Relaxed point defects in CaBe2As2 (P-3m1)

Each is one defect in a periodic cell, named by the atoms that it adds and removes. Nearby atoms may have rearranged, and its site needn't be the most stable one. Unless it was free, the lattice is the bulk crystal's, which may come from another functional.

One As vacancy (As19Be20Ca10, charge +3), loosely relaxed in r2SCAN:
49
Lattice="-5.8096 -3.3542 -6.7882 -9.6827 3.3542 0 3.8731 6.7084 -6.7882" pbc="T T T"
As -11.631 4.47 -11.668
As -7.74 4.484 -11.674
As -3.828 4.515 -11.594
Be -3.841 2.205 -11.018
Be -9.704 5.557 -11.022
Be -5.827 5.65 -11.013
Be -4.337 4.204 -9.488
Be -9.227 7.542 -9.495
Be -9.69 1.164 -9.35
Be -11.634 4.454 -9.379
Be -5.79 7.808 -9.386
Be -5.865 1.09 -9.347
Be -7.752 4.43 -9.347
As -11.619 2.242 -8.696
As -7.743 2.231 -8.693
As -3.861 2.233 -8.677
As -9.692 5.569 -8.682
As -5.805 5.599 -8.67
As 1.93 5.578 -8.662
Ca -11.618 0.034 -6.787
Ca -7.773 0.047 -6.806
Ca -3.833 -0.011 -6.82
Ca -9.663 3.326 -6.778
Ca -5.814 3.369 -6.766
Ca -5.807 10.044 -6.799
Ca -1.931 3.299 -6.699
Ca -7.771 6.689 -6.747
Ca -3.938 6.722 -6.697
Ca 0.089 6.746 -6.686
As -9.693 1.135 -4.875
As -1.919 1.106 -4.874
As -7.742 4.467 -4.86
As -3.849 4.477 -4.889
As 0.007 4.49 -4.881
As -13.583 1.146 -4.811
As -5.798 1.092 -4.826
Be -5.792 -1.101 -4.483
Be -3.802 2.241 -4.238
Be 0.029 2.237 -4.21
Be -11.586 2.273 -4.222
Be -7.783 2.25 -4.23
Be -5.799 5.576 -4.217
Be -1.911 5.597 -4.216
Be -5.82 1.649 -2.723
Be -1.953 1.103 -2.591
Be -7.766 4.505 -2.558
As -7.759 2.219 -1.882
As -3.874 2.229 -1.893
As -0.027 2.223 -1.884

One As vacancy (As19Be20Ca10, charge +1), loosely relaxed in r2SCAN:
49
Lattice="-5.8096 -3.3542 -6.7882 -9.6827 3.3542 0 3.8731 6.7084 -6.7882" pbc="T T T"
As -11.607 4.479 -11.681
As -7.735 4.476 -11.68
As -3.836 4.501 -11.631
Be -3.857 2.235 -11.026
Be -9.667 5.595 -11.019
Be -5.802 5.603 -11.013
Be -9.695 1.128 -9.35
Be -5.835 1.098 -9.369
Be -7.723 4.447 -9.356
Be -3.967 4.408 -9.415
Be 0.105 4.395 -9.425
Be -11.622 4.46 -9.363
Be -5.828 7.809 -9.365
As -11.622 2.231 -8.703
As -7.74 2.229 -8.702
As -3.862 2.235 -8.705
As -9.679 5.599 -8.702
As -5.789 5.59 -8.694
As 1.904 5.584 -8.696
Ca -11.638 0.016 -6.781
Ca -7.746 0.021 -6.785
Ca -3.867 -0.014 -6.794
Ca -9.683 3.343 -6.791
Ca -5.801 3.347 -6.777
Ca -1.928 3.366 -6.802
Ca -7.746 6.712 -6.788
Ca -3.87 6.706 -6.786
Ca 0.014 6.72 -6.776
As -9.689 1.124 -4.885
As -1.929 1.132 -4.9
As -7.733 4.472 -4.884
As -3.855 4.479 -4.897
As 0.008 4.489 -4.902
As -5.806 1.069 -4.83
As -13.596 1.152 -4.844
Be -7.745 2.241 -4.224
Be -3.845 2.242 -4.232
Be 0.019 2.242 -4.24
Be -11.604 2.251 -4.232
Be -5.79 5.597 -4.238
Be -1.914 5.593 -4.228
Be -5.801 -1.128 -3.98
Be -1.963 1.111 -2.584
Be -5.834 1.268 -2.639
Be -7.761 4.473 -2.573
As -7.776 2.21 -1.903
As -3.891 2.228 -1.91
As -0.019 2.226 -1.916
Ca -9.675 3.355 -0.002

One As vacancy (As19Be20Ca10, charge -1), loosely relaxed in r2SCAN:
49
Lattice="-5.8096 -3.3542 -6.7882 -9.6827 3.3542 0 3.8731 6.7084 -6.7882" pbc="T T T"
As -7.756 4.462 -11.653
As -3.849 4.505 -11.642
Be -3.858 2.245 -11.035
Be -9.681 5.592 -11.038
Be -5.797 5.575 -11.028
Be -1.961 5.542 -10.64
Be -5.853 1.075 -9.363
Be -3.906 4.39 -9.354
Be -11.652 4.45 -9.379
Be 0.031 4.451 -9.363
Be -5.828 7.825 -9.361
Be -9.679 1.161 -9.335
Be -7.763 4.48 -9.336
As -11.634 2.218 -8.704
As -3.921 2.168 -8.724
As -7.744 2.256 -8.683
As -9.733 5.618 -8.71
As -5.816 5.587 -8.7
As 1.915 5.607 -8.707
Ca -3.769 6.647 -6.964
Ca -1.955 3.384 -6.903
Ca -11.62 -0.064 -6.8
Ca -15.466 -0.002 -6.779
Ca -7.71 0.001 -6.755
Ca -3.895 0 -6.79
Ca -9.693 3.366 -6.798
Ca -5.784 3.371 -6.775
Ca -7.744 6.703 -6.819
Ca 0.007 6.76 -6.787
As -9.694 1.125 -4.891
As -1.929 1.153 -4.913
As -7.735 4.476 -4.898
As -3.839 4.485 -4.901
As 0.004 4.491 -4.912
As -5.783 7.825 -4.916
As -5.793 1.079 -4.771
As -13.602 1.153 -4.818
Be 0.016 2.255 -4.26
Be -5.776 5.601 -4.278
Be -7.724 2.233 -4.231
Be -11.608 2.265 -4.249
Be -3.847 2.262 -4.227
Be -1.903 5.592 -4.231
Be -1.951 1.117 -2.58
Be -7.775 4.455 -2.573
Be -5.759 1.174 -2.469
As -7.792 2.227 -1.927
As -0.015 2.209 -1.929
As -3.825 2.303 -1.908

One As vacancy (As19Be20Ca10, charge +2, atomic moments summing to 0.3 μB), relaxed in r2SCAN:
49
Lattice="-5.8096 -3.3542 -6.7882 -9.6827 3.3542 0 3.8731 6.7084 -6.7882" pbc="T T T"
As -11.611 4.469 -11.678
As -7.737 4.483 -11.67
As -3.843 4.498 -11.616
Be -3.846 2.21 -11.024
Be -9.685 5.571 -11.017
Be -5.819 5.627 -11.012
Be 0.315 4.274 -9.458
Be -5.857 1.089 -9.357
Be -4.181 4.285 -9.448
Be -7.738 4.436 -9.35
Be -11.626 4.458 -9.374
Be -5.803 7.808 -9.376
Be -9.692 1.153 -9.346
As -11.622 2.241 -8.693
As -7.742 2.231 -8.692
As -3.869 2.22 -8.692
As -9.681 5.576 -8.688
As -5.804 5.594 -8.681
As 1.93 5.583 -8.682
Ca -11.623 0.008 -6.781
Ca -7.755 0.027 -6.791
Ca -3.858 0.004 -6.802
Ca -1.926 3.323 -6.756
Ca -9.673 3.352 -6.78
Ca -5.807 3.356 -6.769
Ca -7.756 6.693 -6.763
Ca -3.895 6.721 -6.752
Ca 0.029 6.733 -6.751
Ca -5.806 10.053 -6.789
As -9.693 1.131 -4.879
As -1.923 1.13 -4.891
As -7.737 4.468 -4.867
As -3.853 4.477 -4.886
As 0.009 4.487 -4.887
As -13.583 1.147 -4.827
As -5.804 1.084 -4.824
Be -5.804 -1.118 -4.296
Be -7.768 2.247 -4.224
Be -3.821 2.245 -4.232
Be 0.025 2.24 -4.221
Be -11.593 2.274 -4.229
Be -5.794 5.584 -4.224
Be -1.911 5.595 -4.22
Be -5.825 1.493 -2.676
Be -1.956 1.112 -2.592
Be -7.765 4.495 -2.56
As -7.77 2.224 -1.89
As -3.877 2.241 -1.899
As -0.024 2.224 -1.893

One Ca vacancy (As20Be20Ca9, charge -2), loosely relaxed in r2SCAN:
49
Lattice="-5.8096 -3.3542 -6.7882 -9.6827 3.3542 0 3.8731 6.7084 -6.7882" pbc="T T T"
As -11.605 4.495 -11.658
As -7.732 4.472 -11.664
As -3.845 4.465 -11.662
Be -3.822 2.261 -11.039
Be -9.693 5.607 -11.029
Be -5.748 5.577 -11.009
Be -5.812 1.066 -9.37
Be -11.624 4.445 -9.367
Be -3.901 4.477 -9.368
Be 0.044 4.511 -9.391
Be -9.704 1.109 -9.348
Be -7.77 4.469 -9.337
Be -5.826 7.857 -9.341
As -11.627 2.209 -8.681
As -7.748 2.214 -8.7
As -3.881 2.216 -8.689
As -9.677 5.591 -8.681
As -5.826 5.593 -8.677
As -1.941 5.6 -8.687
As 1.972 5.614 -8.696
Ca -7.703 -0.073 -6.792
Ca -3.909 -0.094 -6.8
Ca -11.703 -0.002 -6.782
Ca -5.82 3.348 -6.793
Ca -9.679 3.354 -6.78
Ca -1.919 3.362 -6.81
Ca 0.072 6.694 -6.807
Ca -7.722 6.793 -6.787
Ca -3.899 6.785 -6.796
As -13.582 1.088 -4.896
As -9.672 1.1 -4.9
As -5.794 1.107 -4.911
As -1.943 1.115 -4.91
As -7.738 4.49 -4.898
As -3.867 4.492 -4.892
As 0.014 4.497 -4.909
Be -3.851 2.235 -4.251
Be -5.786 -1.157 -4.248
Be -11.657 2.194 -4.2
Be -7.714 2.229 -4.221
Be 0.007 2.26 -4.223
Be -5.805 5.636 -4.221
Be -1.91 5.595 -4.242
Be -5.872 1.124 -2.58
Be -1.926 1.098 -2.561
Be -7.793 4.445 -2.551
As -7.773 2.243 -1.928
As -3.889 2.232 -1.923
As -0.008 2.207 -1.932

One Be vacancy (As20Be19Ca10, charge -2), loosely relaxed in r2SCAN:
49
Lattice="-5.8096 -3.3542 -6.7882 -9.6827 3.3542 0 3.8731 6.7084 -6.7882" pbc="T T T"
Ca -1.934 3.402 -13.506
As -7.75 4.448 -11.656
As -3.932 4.42 -11.697
As -11.618 4.483 -11.667
Be -5.782 5.54 -11.052
Be -3.907 2.25 -11.038
Be -9.627 5.613 -11.046
Be -3.821 4.5 -9.423
Be -0.088 4.514 -9.42
Be -9.696 1.101 -9.335
Be -5.815 1.103 -9.339
Be -11.642 4.467 -9.341
Be -7.768 4.471 -9.345
Be -5.825 7.834 -9.344
As -11.632 2.227 -8.683
As -7.747 2.222 -8.678
As -3.885 2.223 -8.692
As -9.696 5.588 -8.696
As -5.816 5.588 -8.707
As -1.95 5.582 -8.654
As 1.935 5.593 -8.7
Ca -11.593 -0.005 -6.764
Ca -9.681 3.337 -6.78
Ca -5.803 3.383 -6.777
Ca -1.952 3.394 -6.807
Ca -7.749 6.732 -6.808
Ca -3.85 6.69 -6.813
Ca -0.031 6.671 -6.795
Ca -7.705 -0.031 -6.705
Ca -3.911 -0.038 -6.707
As -13.476 1.075 -4.898
As -9.628 1.118 -4.875
As -1.932 1.112 -4.878
As -5.793 1.215 -4.901
As -0.018 4.437 -4.869
As -7.753 4.514 -4.884
As -3.86 4.51 -4.864
Be -11.591 2.17 -4.254
Be -7.667 2.276 -4.254
Be -0.006 2.233 -4.229
Be -3.897 2.274 -4.244
Be -5.795 5.618 -4.223
Be -1.916 5.594 -4.224
Be -5.824 1.035 -2.627
Be -1.953 1.112 -2.552
Be -7.766 4.46 -2.553
As -7.748 2.238 -1.908
As -3.871 2.229 -1.905
As 0.001 2.227 -1.905

One interstitial As atom (As21Be20Ca10, charge +1), loosely relaxed in r2SCAN:
51
Lattice="-5.8096 -3.3542 -6.7882 -9.6827 3.3542 0 3.8731 6.7084 -6.7882" pbc="T T T"
As -7.77 4.462 -11.705
As -3.865 4.533 -11.698
As -10.001 7.502 -11.6
Be -3.821 2.3 -11.067
Be -9.726 5.352 -10.974
Be -5.853 5.484 -10.976
Be -5.818 1.161 -9.408
Be -11.664 4.439 -9.427
Be -7.793 4.45 -9.373
Be -3.895 4.486 -9.375
Be -0.114 4.386 -9.326
Be -5.863 7.746 -9.301
As -11.647 2.194 -8.861
As -3.869 2.263 -8.754
As -7.762 2.223 -8.741
As -9.726 5.528 -8.684
As 1.83 5.548 -8.667
As -5.85 5.551 -8.702
As -1.975 5.596 -8.69
Ca -11.691 -0.116 -7.041
Ca -3.854 0.06 -6.966
Ca -7.695 0.001 -6.859
Ca -9.741 3.316 -6.88
Ca -5.803 3.34 -6.827
Ca -1.908 3.395 -6.823
Ca -7.772 6.67 -6.809
Ca -3.904 6.69 -6.822
Ca -0.023 6.759 -6.788
As -11.871 1.971 -5.259
As -7.742 4.47 -4.962
As -3.84 4.479 -4.952
As -5.746 1.12 -4.922
As 0.071 4.582 -4.93
As -5.844 7.778 -4.95
As -9.612 1.016 -4.85
As -1.739 1.425 -4.8
Be -7.623 2.317 -4.269
Be -5.797 5.559 -4.337
Be -1.906 5.595 -4.278
Be -5.88 -1.063 -4.193
Be -3.819 2.305 -4.24
Be 0.171 2.447 -4.241
Be -10.869 2.854 -3.719
Be -5.817 1.08 -2.608
Be -7.786 4.451 -2.648
Be -3.889 4.473 -2.64
Be -1.971 1.224 -2.518
As -7.805 2.181 -2
As -3.883 2.24 -1.938
As 0.016 2.256 -1.937
Ca -0.1 -0.046 -0.115

One interstitial As atom (As21Be20Ca10, charge +3), loosely relaxed in r2SCAN:
51
Lattice="-5.8096 -3.3542 -6.7882 -9.6827 3.3542 0 3.8731 6.7084 -6.7882" pbc="T T T"
As -7.662 4.425 -11.718
As -3.878 4.499 -11.654
As -11.612 4.433 -11.639
Be -4.025 2.143 -11.104
Be -9.481 5.494 -11.078
Be -5.834 5.653 -10.937
As -1.935 3.355 -10.192
Be -9.679 1.101 -9.366
Be -5.911 1.058 -9.427
Be -7.715 4.407 -9.434
Be -5.787 7.84 -9.358
Be -11.647 4.272 -9.278
Be -4.064 4.567 -9.292
Be 0.158 4.562 -9.269
As -11.625 2.16 -8.655
As -7.753 2.242 -8.715
As -3.933 2.219 -8.737
As -9.668 5.564 -8.72
As -5.884 5.632 -8.655
As -1.937 5.629 -8.735
As 2.006 5.619 -8.655
Ca -11.572 -0.035 -6.805
Ca -7.739 0.05 -6.826
Ca -3.862 -0.012 -6.793
Ca -9.685 3.3 -6.76
Ca -1.985 3.346 -6.768
Ca -5.85 3.397 -6.781
Ca -7.775 6.717 -6.752
Ca -3.867 6.701 -6.793
Ca 0.04 6.691 -6.833
As -9.663 1.109 -4.87
As -1.929 1.112 -4.887
As -5.795 1.196 -4.93
As -0.058 4.438 -4.931
As -7.753 4.479 -4.88
As -3.88 4.487 -4.893
As -13.487 1.133 -4.848
Be -5.768 -0.917 -4.306
Be 0.012 2.215 -4.228
Be -11.506 2.291 -4.158
Be -7.741 2.253 -4.219
Be -3.83 2.256 -4.231
Be -5.811 5.5 -4.158
Be -1.949 5.572 -4.226
Be -1.939 1.135 -2.569
Be -5.8 1.207 -2.638
Be -7.777 4.451 -2.568
As -7.731 2.22 -1.903
As -3.855 2.229 -1.919
As 0.003 2.236 -1.91
Ca -9.623 3.366 -0.033

One interstitial As atom (As21Be20Ca10, charge -1), loosely relaxed in r2SCAN:
51
Lattice="-5.8096 -3.3542 -6.7882 -9.6827 3.3542 0 3.8731 6.7084 -6.7882" pbc="T T T"
Ca -11.619 6.683 -13.551
As -3.882 4.378 -11.736
As -7.736 4.462 -11.669
Be -3.817 2.16 -11.022
Be -9.673 5.543 -10.98
Be -5.762 5.541 -11.044
As -2.632 6.469 -9.577
Be -5.834 1.075 -9.31
Be -9.663 1.158 -9.314
Be 0.096 4.278 -9.269
Be -7.743 4.406 -9.32
Be -3.844 4.418 -9.33
Be -11.616 4.454 -9.348
Be -5.769 7.868 -9.345
As -7.729 2.227 -8.681
As -3.889 2.16 -8.71
As -11.621 2.254 -8.656
As -9.631 5.465 -8.659
As -5.82 5.591 -8.738
As -5.872 -1.106 -8.645
As 1.97 5.54 -8.646
As -1.704 4.921 -8.172
Ca -5.761 3.468 -6.9
Ca -3.75 6.648 -6.902
Ca -7.747 0.021 -6.798
Ca -3.88 -0.009 -6.797
Ca -9.641 3.322 -6.754
Ca -7.745 6.688 -6.776
Ca -0.003 6.655 -6.791
Ca -11.632 0.003 -6.743
Ca -1.968 3.016 -6.481
As -5.775 1.319 -5.114
As -9.641 1.088 -4.866
As -7.731 4.512 -4.867
As -5.756 7.775 -4.899
As -13.574 1.107 -4.811
As 0.014 4.43 -4.83
As -3.844 4.475 -4.831
As -1.923 0.962 -4.745
Be -5.834 -1.049 -4.625
Be -7.729 2.315 -4.259
Be -11.598 2.13 -4.16
Be -3.842 2.238 -4.193
Be 0.025 2.214 -4.156
Be -5.767 5.576 -4.192
Be -1.901 5.583 -4.214
Be -5.821 1.745 -2.761
Be -1.971 1.066 -2.474
Be -7.825 4.625 -2.524
As -3.868 2.291 -1.875
As -7.788 2.478 -1.933

One interstitial As atom (As21Be20Ca10, charge -3), loosely relaxed in r2SCAN:
51
Lattice="-5.8096 -3.3542 -6.7882 -9.6827 3.3542 0 3.8731 6.7084 -6.7882" pbc="T T T"
Ca -1.933 3.348 -13.391
As -4.045 4.612 -11.781
As -7.769 4.454 -11.635
Be -5.886 5.655 -11.086
Be -3.823 2.282 -11.011
Be -9.693 5.575 -10.975
As -1.922 3.361 -10.192
Be -9.719 1.128 -9.402
Be -0.038 4.433 -9.354
Be -11.663 4.501 -9.368
Be -3.854 4.487 -9.402
Be -5.927 1.016 -9.314
Be -7.667 4.404 -9.288
Be -5.818 7.846 -9.32
As -11.65 2.193 -8.76
As -7.777 2.201 -8.719
As -5.782 5.601 -8.738
As 1.954 5.596 -8.687
As -4.094 2.126 -8.608
As -9.505 5.451 -8.59
As -1.94 5.823 -8.642
Ca -1.923 3.372 -6.981
Ca -11.566 -0.002 -6.793
Ca -7.715 0.044 -6.781
Ca -3.865 -0.015 -6.794
Ca -9.712 3.303 -6.801
Ca -5.853 3.366 -6.798
Ca -7.716 6.675 -6.791
Ca -3.868 6.697 -6.792
Ca -0.022 6.733 -6.79
As -13.319 1.234 -4.989
As -9.639 1.147 -4.864
As -1.887 1.178 -4.902
As -7.771 4.419 -4.87
As -3.822 4.415 -4.941
As -0.004 4.462 -4.893
As -5.8 7.596 -4.937
As -5.769 1.161 -4.83
Be -11.49 2.331 -4.267
Be -5.771 5.424 -4.326
Be -1.917 5.563 -4.264
Be -5.748 -1.146 -4.22
Be -7.701 2.225 -4.183
Be -3.813 2.249 -4.247
Be 0.025 2.252 -4.229
Be -1.955 1.096 -2.569
Be -7.795 4.456 -2.553
Be -5.841 1.281 -2.472
As -0.043 2.167 -1.896
As -7.791 2.291 -1.857
As -3.839 2.286 -1.93

One interstitial As atom (As21Be20Ca10, charge +2, atomic moments summing to 0.6 μB), loosely relaxed in r2SCAN:
51
Lattice="-5.8096 -3.3542 -6.7882 -9.6827 3.3542 0 3.8731 6.7084 -6.7882" pbc="T T T"
As -7.761 4.46 -11.703
As -3.889 4.525 -11.705
As -9.949 7.613 -11.623
Be -3.827 2.274 -11.072
Be -9.679 5.419 -10.985
Be -5.859 5.483 -10.97
Be -5.842 1.148 -9.42
Be -7.793 4.449 -9.378
Be -11.663 4.45 -9.43
Be -3.904 4.482 -9.382
Be -0.108 4.413 -9.334
Be -5.86 7.734 -9.259
As -11.653 2.198 -8.868
As -3.884 2.257 -8.771
As -7.765 2.215 -8.749
As -5.851 5.548 -8.701
As -9.719 5.554 -8.702
As -1.979 5.591 -8.699
As 1.832 5.547 -8.644
Ca -11.709 -0.113 -7.006
Ca -3.93 0.039 -7.035
Ca -7.712 0.005 -6.86
Ca -9.693 3.34 -6.934
Ca -1.922 3.373 -6.861
Ca -5.802 3.327 -6.839
Ca -7.76 6.671 -6.803
Ca -3.894 6.695 -6.817
Ca -0.043 6.735 -6.777
As -11.826 2.109 -5.319
As -7.71 4.477 -4.972
As -3.833 4.459 -4.954
As -5.814 7.831 -4.952
As -5.759 1.117 -4.932
As 0.039 4.508 -4.937
As -9.604 1.076 -4.812
As -1.811 1.322 -4.767
Be -7.57 2.35 -4.252
Be -5.759 5.583 -4.336
Be -1.914 5.577 -4.274
Be -5.898 -1.056 -4.195
Be -3.889 2.297 -4.211
Be 0.234 2.376 -4.244
Be -10.747 2.814 -3.646
Be -5.834 1.074 -2.602
Be -7.791 4.442 -2.645
Be -3.897 4.464 -2.64
Be -2.023 1.159 -2.461
As -7.807 2.186 -1.992
As -0.033 2.231 -1.971
As -3.908 2.231 -1.919
Ca -0.079 -0.025 -0.091

One interstitial As atom (As21Be20Ca10, charge -2, atomic moments summing to 0.5 μB), loosely relaxed in r2SCAN:
51
Lattice="-5.8096 -3.3542 -6.7882 -9.6827 3.3542 0 3.8731 6.7084 -6.7882" pbc="T T T"
Ca -1.949 3.339 -13.399
As -4.065 4.613 -11.775
As -7.777 4.443 -11.641
Be -3.873 2.248 -11.098
Be -5.913 5.652 -11.074
Be -9.727 5.455 -10.954
As -1.919 3.36 -10.197
Be -5.878 1.032 -9.356
Be -9.687 1.13 -9.396
Be -11.563 4.445 -9.366
Be -3.823 4.597 -9.421
Be -7.638 4.406 -9.301
Be 0.012 4.462 -9.272
Be -5.814 7.85 -9.326
As -11.628 2.186 -8.733
As -7.737 2.213 -8.721
As -3.988 2.158 -8.68
As -5.772 5.613 -8.734
As 1.964 5.61 -8.67
As -9.484 5.448 -8.597
As -1.931 5.838 -8.649
Ca -1.912 3.377 -6.974
Ca -11.594 0 -6.767
Ca -3.862 -0.01 -6.794
Ca -7.739 0.056 -6.795
Ca -9.689 3.288 -6.788
Ca -5.825 3.371 -6.819
Ca -7.706 6.665 -6.79
Ca -3.869 6.695 -6.793
Ca -0.028 6.746 -6.793
As -9.681 1.137 -4.862
As -13.424 1.2 -4.911
As -5.791 1.167 -4.854
As -1.902 1.163 -4.901
As -7.77 4.409 -4.872
As -3.829 4.417 -4.936
As -0.013 4.451 -4.913
As -5.81 7.576 -4.934
Be -5.786 5.406 -4.31
Be -1.921 5.56 -4.259
Be -5.856 -1.091 -4.221
Be -7.733 2.222 -4.189
Be -3.825 2.248 -4.241
Be 0.024 2.238 -4.232
Be -11.538 2.319 -4.225
Be -1.953 1.113 -2.566
Be -7.784 4.457 -2.558
Be -5.827 1.298 -2.487
As -0.025 2.185 -1.898
As -7.783 2.29 -1.86
As -3.842 2.297 -1.926

One interstitial Ca atom (As20Be20Ca11, charge +2), loosely relaxed in r2SCAN:
51
Lattice="-5.8096 -3.3542 -6.7882 -9.6827 3.3542 0 3.8731 6.7084 -6.7882" pbc="T T T"
As -7.669 4.418 -11.701
As -3.919 4.528 -11.672
Be -4.058 2.124 -11.098
Be -9.466 5.475 -11.078
Be -5.824 5.643 -10.993
Ca -1.933 3.354 -10.187
Be -9.682 1.099 -9.366
Be -5.891 1.073 -9.381
Be -7.723 4.416 -9.38
Be -5.785 7.844 -9.362
Be -11.638 4.231 -9.289
Be -4.082 4.585 -9.296
Be 0.195 4.583 -9.275
As -11.627 2.143 -8.668
As -7.758 2.226 -8.708
As -3.953 2.199 -8.722
As -9.627 5.533 -8.699
As -5.88 5.639 -8.674
As 2.012 5.626 -8.66
As -1.934 5.662 -8.711
Ca -11.568 -0.022 -6.795
Ca -7.751 0.03 -6.819
Ca -3.856 -0.01 -6.794
Ca -9.689 3.308 -6.766
Ca -5.84 3.402 -6.793
Ca -7.754 6.701 -6.762
Ca -3.877 6.694 -6.794
Ca 0.035 6.714 -6.825
Ca -1.985 3.33 -6.745
As -9.658 1.125 -4.876
As -1.923 1.112 -4.889
As -13.466 1.156 -4.864
As -5.792 1.211 -4.919
As -0.063 4.433 -4.925
As -7.754 4.473 -4.878
As -3.876 4.476 -4.898
As -5.804 7.752 -4.875
Be -5.778 -0.878 -4.297
Be 0.011 2.211 -4.226
Be -11.526 2.277 -4.203
Be -7.738 2.255 -4.218
Be -3.826 2.256 -4.228
Be -5.803 5.507 -4.202
Be -1.95 5.566 -4.223
Be -1.939 1.139 -2.572
Be -5.807 1.2 -2.594
Be -7.782 4.451 -2.57
As -7.736 2.231 -1.897
As -3.855 2.235 -1.922
As -0.004 2.236 -1.908
Ca -9.634 3.379 -0.051

One interstitial Ca atom (As20Be20Ca11, charge +1, atomic moments summing to 0.4 μB), loosely relaxed in r2SCAN:
51
Lattice="-5.8096 -3.3542 -6.7882 -9.6827 3.3542 0 3.8731 6.7084 -6.7882" pbc="T T T"
As -7.68 4.425 -11.698
As -3.911 4.532 -11.666
Be -4.056 2.08 -11.087
Be -9.512 5.469 -11.092
Be -5.82 5.633 -10.996
Ca -1.932 3.353 -10.187
Be -9.675 1.103 -9.361
Be -5.877 1.06 -9.385
Be -7.729 4.426 -9.378
Be -5.787 7.838 -9.356
Be -11.681 4.213 -9.289
Be -4.035 4.592 -9.283
Be 0.193 4.629 -9.286
As -11.629 2.13 -8.666
As -7.752 2.228 -8.713
As -3.964 2.172 -8.725
As -9.637 5.53 -8.708
As -5.868 5.63 -8.676
As 2.022 5.631 -8.657
As -1.91 5.697 -8.713
Ca -15.441 0.022 -6.816
Ca -11.575 -0.017 -6.782
Ca -7.751 0.029 -6.804
Ca -3.858 -0.01 -6.792
Ca -9.682 3.314 -6.78
Ca -1.983 3.333 -6.769
Ca -5.839 3.388 -6.803
Ca -7.775 6.704 -6.776
Ca -3.871 6.696 -6.793
Ca 0.047 6.712 -6.809
As -9.664 1.122 -4.872
As -1.926 1.116 -4.883
As -13.454 1.181 -4.859
As -5.79 1.223 -4.921
As -0.071 4.429 -4.929
As -7.761 4.458 -4.877
As -3.875 4.477 -4.898
As -5.828 7.719 -4.872
Be -5.738 -0.861 -4.297
Be 0.001 2.21 -4.244
Be -11.539 2.29 -4.2
Be -7.745 2.251 -4.225
Be -3.826 2.263 -4.231
Be -5.82 5.493 -4.202
Be -1.948 5.572 -4.229
Be -1.929 1.142 -2.554
Be -5.79 1.214 -2.595
Be -7.782 4.443 -2.568
As -7.735 2.23 -1.898
As -0.001 2.232 -1.913
As -3.849 2.251 -1.923

One interstitial Be atom (As20Be21Ca10, charge +2), relaxed in r2SCAN:
51
Lattice="-5.8096 -3.3542 -6.7882 -9.6827 3.3542 0 3.8731 6.7084 -6.7882" pbc="T T T"
As -7.699 4.463 -11.697
As -3.816 4.455 -11.653
As -11.604 4.523 -11.648
Be -3.928 2.198 -11.062
Be -9.571 5.56 -11.062
Be -5.792 5.614 -10.97
Be -1.924 3.342 -10.205
Be -5.854 1.106 -9.393
Be -7.753 4.445 -9.402
Be -5.808 7.821 -9.36
Be -9.688 1.106 -9.35
Be -11.647 4.381 -9.302
Be -3.967 4.499 -9.311
Be 0.06 4.512 -9.31
As -11.623 2.212 -8.67
As -7.751 2.242 -8.701
As -3.861 2.247 -8.719
As -1.942 5.541 -8.721
As -9.73 5.606 -8.723
As -5.846 5.594 -8.676
As 1.954 5.59 -8.682
Ca -11.594 -0.023 -6.807
Ca -7.741 0.009 -6.815
Ca -3.867 0.003 -6.792
Ca -9.682 3.341 -6.769
Ca -5.821 3.372 -6.779
Ca -7.755 6.715 -6.775
Ca -3.87 6.709 -6.792
Ca 0.024 6.704 -6.812
Ca -1.96 3.335 -6.739
As -13.561 1.103 -4.87
As -9.668 1.109 -4.885
As -5.799 1.14 -4.913
As -1.932 1.104 -4.878
As -7.732 4.49 -4.883
As -3.872 4.496 -4.877
As -0.007 4.469 -4.904
Be -5.774 -1.029 -4.277
Be -11.564 2.244 -4.192
Be -7.732 2.248 -4.236
Be -3.847 2.243 -4.23
Be 0.022 2.227 -4.232
Be -5.795 5.574 -4.175
Be -1.928 5.591 -4.226
Be -5.815 1.132 -2.618
Be -1.95 1.125 -2.565
Be -7.764 4.464 -2.567
As -7.739 2.213 -1.92
As -3.877 2.219 -1.915
As 0.004 2.247 -1.918
Ca -9.657 3.366 -0.06

One interstitial Be atom (As20Be21Ca10, charge +1, atomic moments summing to 0.4 μB), loosely relaxed in r2SCAN:
51
Lattice="-5.8096 -3.3542 -6.7882 -9.6827 3.3542 0 3.8731 6.7084 -6.7882" pbc="T T T"
As -11.606 4.467 -11.656
As -7.709 4.451 -11.695
As -3.826 4.46 -11.65
Be -3.909 2.195 -11.077
Be -9.598 5.548 -11.066
Be -5.799 5.61 -10.985
Be -1.923 3.334 -10.204
Be -9.686 1.116 -9.358
Be -5.854 1.097 -9.369
Be -7.746 4.45 -9.389
Be -5.801 7.834 -9.356
Be -11.645 4.386 -9.313
Be -3.932 4.511 -9.311
Be 0.035 4.515 -9.294
As -11.629 2.206 -8.686
As -7.757 2.245 -8.705
As -3.87 2.241 -8.727
As -9.722 5.6 -8.728
As -5.834 5.604 -8.681
As -1.94 5.605 -8.714
As 1.957 5.601 -8.693
Ca -11.605 0.004 -6.795
Ca -7.729 0.018 -6.801
Ca -3.87 -0.017 -6.792
Ca -9.683 3.336 -6.785
Ca -5.826 3.358 -6.79
Ca -1.949 3.361 -6.784
Ca -7.765 6.708 -6.786
Ca -3.862 6.702 -6.794
Ca 0.019 6.696 -6.805
As -13.553 1.107 -4.856
As -9.658 1.11 -4.879
As -5.791 1.144 -4.895
As -1.925 1.113 -4.885
As -7.744 4.474 -4.887
As -3.872 4.48 -4.89
As -0.01 4.457 -4.892
Be -5.779 -1.041 -4.261
Be -7.73 2.24 -4.225
Be -3.84 2.245 -4.23
Be 0.01 2.224 -4.231
Be -11.565 2.252 -4.214
Be -5.807 5.548 -4.21
Be -1.933 5.577 -4.227
Be -1.939 1.128 -2.567
Be -5.804 1.162 -2.579
Be -7.772 4.463 -2.569
As -7.74 2.231 -1.905
As -3.865 2.238 -1.911
As -0.004 2.236 -1.914
Ca -9.651 3.365 -0.021
